Relaxed structures from a DFT study of these cases:
- Al on N's site in TiTaN2 (I41/amd)
- interstitial Al in TiTaN2 (I41/amd)
- Al on Ta's site in TiTaN2 (I41/amd)
- Al on Ti's site in TiTaN2 (I41/amd)
- Al migration by the interstitial mechanism in TiTaN2 (I41/amd)
- Al migration by the vacancy mechanism in TiTaN2 (I41/amd)
- a neutral N vacancy in TiTaN2 (I41/amd)

They can include metastable forms and reference structures, such as a clean host or a free molecule. Learned potentials proposed many of the starting structures, and made any amorphous part.

The perfect supercell (64 N, 32 Ta and 32 Ti atoms), relaxed in r2SCAN:
128
Lattice="-8.6387 -8.6387 0 8.6387 -8.6387 0 0 -8.6387 8.6466" pbc="T T T"
N -0.006 -15.124 0.018
Ta 2.157 -15.11 0.006
Ti -0.002 -12.959 -0.001
Ta -6.484 -10.778 0.004
N -4.325 -10.803 0.023
Ta -2.166 -10.806 0.016
N -0.004 -10.793 0.023
Ta 2.156 -10.821 0.016
N 4.317 -10.794 0.023
Ta 6.477 -10.791 0.006
N -4.32 -6.483 0.021
Ta -2.159 -6.479 0.016
N -0.002 -6.472 0.027
Ta 2.155 -6.486 0.015
N 4.312 -6.476 0.025
Ta 6.471 -6.48 0.006
N -0.003 -2.166 0.024
N -0.003 -17.27 2.135
N -4.321 -12.956 2.139
N -0.002 -12.975 2.136
N 4.313 -12.961 2.135
Ta -2.16 -12.945 2.148
Ta 2.155 -12.94 2.146
N -4.328 -8.636 2.137
Ta -2.168 -8.634 2.144
N -0.004 -8.645 2.139
Ta 2.16 -8.62 2.144
N 4.32 -8.643 2.137
Ta -2.167 -4.332 2.15
N -0.005 -4.306 2.141
Ti -0.004 -19.412 2.168
N -2.168 -15.113 2.187
Ti -0.006 -15.128 2.171
N 2.159 -15.117 2.185
Ti 4.324 -15.117 2.168
N -6.481 -10.818 2.186
Ti -4.319 -10.793 2.165
N -2.162 -10.788 2.197
Ti -0.004 -10.822 2.163
N 2.154 -10.778 2.196
Ti 4.311 -10.806 2.168
N 6.474 -10.808 2.187
Ta -6.486 -8.656 2.155
Ta 6.479 -8.644 2.154
N -2.159 -6.484 2.198
Ti -0.004 -6.471 2.158
N 2.152 -6.48 2.199
Ti 4.308 -6.48 2.164
Ta 2.157 -4.338 2.152
N -0.004 -19.455 4.295
Ti 2.159 -19.417 4.314
Ta -4.317 -17.28 4.335
N -2.159 -17.276 4.349
Ta -0.003 -17.279 4.33
N 2.153 -17.274 4.35
Ta 4.309 -17.276 4.333
Ti -6.486 -15.108 4.324
N -4.329 -15.121 4.287
Ti -2.172 -15.127 4.314
N -0.005 -15.104 4.301
Ti 2.161 -15.13 4.314
N 4.321 -15.115 4.295
Ti 6.481 -15.108 4.321
Ta -4.322 -12.963 4.339
N -2.162 -12.968 4.345
N 2.155 -12.972 4.345
Ta 4.315 -12.954 4.33
N -6.483 -12.944 4.346
Ta -0.004 -12.929 4.329
N 6.475 -12.948 4.346
N -4.321 -10.8 4.29
Ti -2.162 -10.812 4.32
N -0.004 -10.781 4.289
Ti 2.154 -10.816 4.32
N 4.312 -10.797 4.292
Ti 6.471 -10.786 4.314
N -2.167 -8.64 4.344
Ta -0.005 -8.638 4.336
N 2.159 -8.642 4.344
N -0.002 -6.496 4.281
Ta -0.004 -4.35 4.34
N -0.002 -21.578 6.521
N -2.167 -19.44 6.463
Ta -0.006 -19.425 6.474
N 2.157 -19.436 6.463
N -4.321 -17.272 6.516
Ti -2.162 -17.275 6.487
N -0.003 -17.282 6.513
Ti 2.155 -17.267 6.487
N 4.313 -17.283 6.514
Ti 6.471 -17.279 6.494
N -6.485 -15.128 6.459
Ta -4.325 -15.111 6.468
N -2.164 -15.114 6.463
Ta -0.003 -15.138 6.482
N 2.157 -15.109 6.463
Ta 4.318 -15.124 6.476
N 6.476 -15.123 6.458
Ta 8.634 -15.096 6.464
Ti -6.483 -12.966 6.485
N -4.325 -12.956 6.52
Ti -2.168 -12.951 6.49
N -0.006 -12.976 6.51
N 4.318 -12.96 6.511
Ti 6.48 -12.967 6.489
Ti 2.156 -12.949 6.492
Ta -4.319 -10.802 6.471
N -2.16 -10.796 6.458
Ta -0.002 -10.811 6.473
N 2.154 -10.8 6.457
Ta 4.311 -10.796 6.473
Ti 2.159 -8.653 6.493
N -0.004 -8.634 6.514
N -2.16 -21.601 8.613
N 2.155 -21.605 8.61
Ti 4.311 -21.596 8.643
N -6.482 -17.262 8.62
Ti -4.321 -17.286 8.641
N -2.163 -17.281 8.611
Ti -0.005 -17.264 8.639
N 2.155 -17.294 8.612
Ti 4.314 -17.268 8.639
N 6.475 -17.274 8.619
N -2.167 -12.954 8.616
Ti -0.007 -12.957 8.636
N 2.157 -12.952 8.62
Ti 4.321 -12.959 8.638
Ti -0.003 -8.652 8.641
